Relaxed surfaces of LaPd3 (Pm-3m)

Miller indices refer to the conventional cell with roughly a = 4.2 Å. A slab's termination, or an adsorbate's site, needn't be the most stable one. Unless it was free, the lattice is the bulk crystal's, which may come from another functional.

A (111) slab (3 La and 9 Pd atoms), relaxed in r2SCAN:
12
Lattice="5.9415 0 0 2.9708 5.1455 0 0 0 20.4912" pbc="T T F"
La 0 0 7.678
Pd 2.971 0.035 7.92
Pd 1.516 2.555 7.92
Pd 4.426 2.555 7.92
Pd 1.485 0.858 10.246
Pd 4.456 0.858 10.246
Pd 2.971 3.43 10.246
La 5.942 3.43 10.246
Pd 5.942 1.68 12.571
Pd 4.426 4.305 12.571
Pd 7.457 4.305 12.571
La 2.971 1.715 12.813

A (111) slab with H added as an adsorbate (1 H, 3 La and 9 Pd atoms), relaxed in r2SCAN with the first 8 atoms held:
13
Lattice="5.9415 0 0 2.9708 5.1455 0 0 0 20.4912" pbc="T T F"
La 0 0 6.428
Pd 2.971 0.035 6.67
Pd 1.516 2.555 6.67
Pd 4.426 2.555 6.67
Pd 1.485 0.858 8.996
Pd 4.456 0.858 8.996
Pd 2.971 3.43 8.996
La 5.942 3.43 8.996
Pd 5.942 1.672 11.369
Pd 4.421 4.309 11.37
Pd 7.463 4.308 11.37
La 2.971 1.715 11.503
H 5.942 3.429 12.03

A (111) slab with H added as an adsorbate (1 H, 3 La and 9 Pd atoms), relaxed in r2SCAN with the first 8 atoms held:
13
Lattice="5.9415 0 0 2.9708 5.1455 0 0 0 20.4912" pbc="T T F"
La 0 0 6.428
Pd 2.971 0.035 6.67
Pd 1.516 2.555 6.67
Pd 4.426 2.555 6.67
Pd 1.485 0.858 8.996
Pd 4.456 0.858 8.996
Pd 2.971 3.43 8.996
La 5.942 3.43 8.996
Pd 5.942 1.748 11.438
Pd 4.483 4.273 11.438
Pd 7.4 4.273 11.438
La 2.971 1.716 11.57
H 5.942 0.001 11.938

A (111) slab with CO added as an adsorbate (1 C, 3 La, 1 O and 9 Pd atoms), relaxed in r2SCAN with the first 8 atoms held:
14
Lattice="5.9415 0 0 2.9708 5.1455 0 0 0 20.4912" pbc="T T F"
La 0 0 6.428
Pd 2.971 0.035 6.67
Pd 1.516 2.555 6.67
Pd 4.426 2.555 6.67
Pd 1.485 0.858 8.996
Pd 4.456 0.858 8.996
Pd 2.971 3.43 8.996
La 5.942 3.43 8.996
Pd 7.334 4.233 11.324
Pd 5.886 1.574 11.457
Pd 4.306 4.309 11.457
La 2.981 1.72 11.576
C 0.569 0.327 12.998
O 0.221 0.125 14.092

A (111) slab with CO added as an adsorbate (1 C, 3 La, 1 O and 9 Pd atoms), relaxed in r2SCAN with the first 8 atoms held:
14
Lattice="5.9415 0 0 2.9708 5.1455 0 0 0 20.4912" pbc="T T F"
La 0 0 6.428
Pd 2.971 0.035 6.67
Pd 1.516 2.555 6.67
Pd 4.426 2.555 6.67
Pd 1.485 0.858 8.996
Pd 4.456 0.858 8.996
Pd 2.971 3.43 8.996
La 5.942 3.43 8.996
Pd 5.952 1.686 11.395
Pd 4.433 4.303 11.396
Pd 7.459 4.295 11.395
La 2.981 1.71 11.543
C 5.942 3.432 12.621
O 5.949 3.426 13.811
